Relaxed surfaces of MgMoO4 (P-1)

Miller indices refer to the conventional cell with roughly a = 4.7 Å, b = 5.7 Å, c = 4.9 Å, alpha = 88.0°, beta = 90.0°, gamma = 87.1°. A slab's termination, or an adsorbate's site, needn't be the most stable one. Unless it was free, the lattice is the bulk crystal's, which may come from another functional.

A (010) slab (4 Mg, 4 Mo and 16 O atoms), relaxed in r2SCAN:
24
Lattice="4.6923 0 0 -0.0081 4.8919 0 0 0 24.6118" pbc="T T F"
O 3.639 2.831 7.279
O 1.185 4.602 7.28
Mg 2.416 1.272 7.869
Mo 0.065 3.717 8.313
O 3.727 0.284 8.868
O 1.103 2.257 8.868
O 3.728 2.747 10.049
O 1.094 4.687 10.05
Mo 0.069 1.271 10.554
Mg 2.411 3.717 11.278
O 3.566 0.515 11.627
O 1.262 2.029 11.628
O 3.562 2.96 12.984
O 1.257 4.474 12.985
Mg 2.413 1.272 13.334
Mo 0.063 3.718 14.058
O 3.73 0.302 14.562
O 1.096 2.242 14.562
O 3.72 2.732 15.744
O 1.097 4.705 15.744
Mo 0.067 1.272 16.299
Mg 2.408 3.717 16.743
O 3.639 0.387 17.332
O 1.185 2.158 17.333

A (010) slab (4 Mg, 4 Mo and 16 O atoms), relaxed in r2SCAN:
24
Lattice="4.6923 0 0 -0.0081 4.8919 0 0 0 24.75" pbc="T T F"
O 0.75 0.402 6.802
O 3.742 2.768 7.225
Mo 4.686 1.452 7.916
Mg 2.534 3.706 8.566
O 3.498 0.492 8.878
O 1.332 2.17 8.894
O 3.591 2.974 10.239
O 1.244 4.532 10.16
Mg 2.431 1.302 10.51
Mo 0.153 3.719 11.289
O 3.71 0.324 11.775
O 1.071 2.222 11.766
O 3.613 2.67 12.984
O 0.974 4.568 12.975
Mo 4.531 1.173 13.461
Mg 2.253 3.59 14.24
O 1.093 1.918 14.511
O 3.44 0.36 14.59
O 3.353 2.722 15.856
O 1.186 4.4 15.872
Mg 2.15 1.186 16.184
Mo -0.002 3.44 16.834
O 0.942 2.124 17.525
O 3.934 4.49 17.948

A (110) slab (12 Mg, 12 Mo and 48 O atoms), relaxed in r2SCAN:
72
Lattice="8.7241 0 0 -3.355 8.1791 0 0 0 24.8038" pbc="T T F"
O 5.631 0.588 6.509
O 0.485 4.486 6.893
O 6.259 5.397 6.932
O 3.064 1.762 7.061
Mg 1.797 3.127 7.562
Mo 4.688 1.351 7.699
Mo -0.89 5.236 7.732
O 5.433 2.892 8.126
Mg 4.994 6.326 8.121
O -0.549 6.897 8.126
O 0.262 2.077 8.23
O 3.036 6.165 8.225
O 4.716 0.357 9.245
O 2.633 3.745 9.318
O -1.189 4.401 9.283
O 5.419 7.806 9.359
Mo 0.028 1.443 9.814
Mo 2.673 5.539 9.82
Mg 5.827 3.484 9.958
O 4.875 5.312 9.961
Mg -0.244 7.6 9.972
O 2.098 1.165 10.149
O 0.954 5.829 10.125
O 7.027 1.705 10.156
O 0.61 2.893 10.929
O 3.316 6.954 10.938
O 4.403 2.367 10.986
O -1.619 6.422 11.016
Mg 5.653 0.558 11.092
Mg -0.338 4.663 11.209
Mo 2.662 2.591 11.263
Mo 5.37 6.706 11.298
O 2.717 4.406 11.703
O 0.041 0.273 11.789
O 6.65 3.808 11.917
O 0.61 7.846 11.909
O 5.028 5.921 12.848
O 2.344 1.883 12.856
O 6.268 1.277 12.976
O 0.237 5.323 13.061
Mo 6.309 3.023 13.467
Mo 0.292 7.138 13.502
Mg 3.292 5.066 13.556
Mg 0.656 0.992 13.673
O 4.574 3.307 13.748
O -0.361 2.775 13.827
O 2.344 6.836 13.835
O -1.449 7.362 13.779
O 4.211 0.385 14.616
O 2 3.9 14.64
O 4.651 8.024 14.609
Mg 3.198 2.129 14.793
O 6.803 4.417 14.803
Mg 5.851 6.245 14.807
Mo 0.281 4.19 14.945
Mo 6.281 0.107 14.951
O 6.26 1.923 15.405
O 0.321 5.984 15.447
O 1.594 1.193 15.52
O 4.143 5.328 15.482
O -0.082 3.564 16.54
O 2.692 7.652 16.535
O 3.503 2.832 16.639
Mg 6.684 3.403 16.644
O -2.478 6.837 16.639
Mo 3.844 4.493 17.033
Mo 1.621 0.199 17.066
Mg 1.157 6.602 17.203
O -0.109 7.967 17.704
O 5.419 4.332 17.833
O 2.47 5.243 17.872
O 0.679 0.961 18.255

A (11-1) slab (8 Mg, 8 Mo and 32 O atoms), relaxed in r2SCAN:
48
Lattice="6.7729 0 0 -3.0784 6.6124 0 0 0 25.5748" pbc="T T F"
O 2.102 4.938 7.344
O -0.451 4.823 7.388
O 4.511 2.82 7.61
O 2.896 0.679 8.124
Mg 2.568 2.94 8.142
O 0.589 2.407 8.181
Mo -0.89 3.487 8.43
Mo 1.175 6.035 8.379
Mg 0.927 0.365 8.711
O 5.619 0.4 9.022
O -2.087 5.025 9.341
O 0.712 4.981 9.714
O 2.853 3.124 10.173
O -1.187 3.009 10.307
O 1.109 1.075 10.629
Mg 5.849 1.162 11.085
Mo 4.403 4.49 11.149
O 3.834 0.74 11.251
O 3.034 5.627 11.379
Mo 2.466 1.866 11.465
Mg 1.035 5.213 11.659
O -1.02 5.272 11.993
O 1.198 3.315 12.308
O 3.938 3.223 12.428
O -0.642 1.403 13.146
O 2.098 1.311 13.266
O 1.237 5.967 13.582
Mg -0.817 6.026 13.916
Mo 0.83 2.76 14.11
O 3.956 5.612 14.196
O -0.538 3.887 14.324
Mo 5.666 0.136 14.426
Mg 4.22 3.464 14.49
O 2.187 3.552 14.945
O 4.483 1.618 15.268
O 0.443 1.502 15.402
O -0.494 6.258 15.861
O 2.305 6.213 16.233
O 4.45 4.226 16.553
Mg 2.369 4.261 16.864
Mo 4.186 1.139 17.145
Mo -0.958 5.204 17.196
Mg 0.728 1.686 17.433
O 2.707 2.22 17.394
O 0.4 3.948 17.451
O 5.558 1.806 17.965
O -1.884 6.3 18.231
O 0.668 6.416 18.187
